Relaxed point defects in Sr3Sc4O9 (R3)

Each is one defect in a periodic cell, named by the atoms that it adds and removes. Nearby atoms may have rearranged, and its site needn't be the most stable one. Unless it was free, the lattice is the bulk crystal's, which may come from another functional.

Sc in place of one O atom (O35Sc17Sr12, charge -4, atomic moments summing to 1.8 μB), loosely relaxed in r2SCAN:
64
Lattice="-5.6702 -3.2737 7.8693 0 6.5474 7.8693 -5.6702 3.2737 -7.8693" pbc="T T T"
Sr -5.505 3.294 -4.007
Sr -2.796 1.584 -2.444
Sr -5.709 6.449 -2.448
Sr -8.306 1.815 -2.33
O -6.959 4.009 -2.061
O -5.345 1.667 -2.017
O -4.079 4.241 -1.782
Sc -5.561 3.29 -0.759
Sr -5.69 0.103 0.043
Sc -2.341 3.558 -0.016
Sr -8.194 5.02 0.015
Sr -3.489 5.812 0.037
O -7.04 2.559 0.532
O -2.863 -0.187 0.648
O -8.192 0.016 0.647
O -4.215 2.493 0.584
O -5.688 4.968 0.587
O -7.202 7.331 0.634
O -10.234 2.031 0.822
O -4.357 7.87 0.857
Sc -8.441 1.692 1.795
Sc -2.963 1.469 1.858
Sc -5.74 6.664 1.87
Sc -5.623 3.29 2.165
O -1.296 1.968 3.27
O -7.036 2.319 3.319
O -5.972 5.04 3.277
O -6.849 7.731 3.304
O -8.685 0.041 3.377
O -4.145 2.56 3.432
O -4.086 7.133 3.436
O -3.096 -0.095 3.491
O -9.85 2.525 3.547
Sr -2.89 4.866 3.811
Sr -5.572 0.03 3.874
Sr -8.458 4.759 3.861
Sc -2.795 1.631 4.692
Sc -5.655 6.52 4.715
Sc -8.348 1.662 4.776
O -5.076 -1.761 5.812
O -2.457 3.307 5.793
O -7.35 6.158 5.785
O -7.001 0.508 5.866
O -8.073 3.373 5.873
O -10.169 5.25 5.936
O -4.523 5.378 5.949
O -1.616 6.017 5.871
O -4.133 0.945 6.064
Sr -5.651 3.06 6.359
Sc -5.417 -0.244 7.098
Sc -2.878 4.874 7.053
Sc -8.483 5.151 7.05
Sr -0.181 6.45 7.862
O -4.202 3.763 8.336
O -5.883 1.363 8.4
O -7.149 4.113 8.389
Sc -5.733 3.155 9.645
Sc -5.757 -0.079 10.017
Sc -2.991 4.829 9.987
Sc -8.36 4.983 10.019
O -4.106 3.568 11.153
O -6.008 1.56 11.271
O -6.873 4.262 11.263
Sc -5.607 3.18 12.554

Sc in place of one Sr atom (O36Sc17Sr11, charge +1), loosely relaxed in r2SCAN:
64
Lattice="-5.6702 -3.2737 7.8693 0 6.5474 7.8693 -5.6702 3.2737 -7.8693" pbc="T T T"
Sr -5.627 3.253 -7.738
Sc -5.659 3.264 -3.701
O -4.59 4.412 -2.158
Sr -8.644 1.546 -2.063
O -5.198 1.743 -2.146
O -7.216 3.613 -2.143
Sr -5.625 6.7 -2.034
Sr -2.712 1.519 -1.755
Sc -5.668 3.255 -0.79
Sr -8.52 4.84 -0.024
O -2.46 -0.045 0.585
O -4.477 2.147 0.599
O -10.127 2.17 0.593
O -7.182 2.802 0.632
O -5.284 4.798 0.626
O -4.378 7.652 0.576
O -8.061 -0.134 0.756
O -1.54 2.882 0.753
O -7.416 7.002 0.782
Sc -8.49 1.639 1.693
Sc -2.843 1.628 1.721
Sc -5.652 6.496 1.689
Sc -5.659 3.255 2.154
O -4.098 6.774 3.141
O -9.373 0.033 3.246
O -3.389 0.137 3.174
O -6.891 1.935 3.247
O -9.501 2.85 3.163
O -3.9 2.851 3.237
O -6.178 4.966 3.25
O -1.014 1.696 3.293
O -6.63 8.066 3.303
Sr -5.699 -0.102 3.939
Sr -2.749 4.923 3.938
Sr -8.556 4.954 3.918
Sc -8.579 1.603 4.626
Sc -2.791 1.559 4.639
Sc -5.601 6.604 4.631
Sr -5.683 3.28 5.562
O -4.395 1.013 5.842
O -8.286 3.277 5.832
O -7.315 0.582 5.9
O -2.517 3.176 5.891
O -4.326 5.513 5.86
O -9.943 5.66 5.946
O -7.147 6.005 5.878
O -5.595 -1.643 5.96
O -1.448 5.777 5.965
Sc -5.697 0.042 7.127
Sc -2.839 4.819 7.134
Sc -8.436 4.907 7.115
Sr -8.528 1.675 7.852
Sr -5.636 6.525 7.854
O -5.212 1.555 8.615
O -7.341 3.735 8.567
O -4.4 4.512 8.615
Sc -5.661 3.272 9.62
Sc -5.592 -0.065 10.077
Sc -8.579 4.867 10.081
Sc -2.81 4.979 10.085
O -6.917 4.343 11.203
O -5.969 1.598 11.267
O -4.062 3.829 11.268
Sc -5.677 3.267 12.598
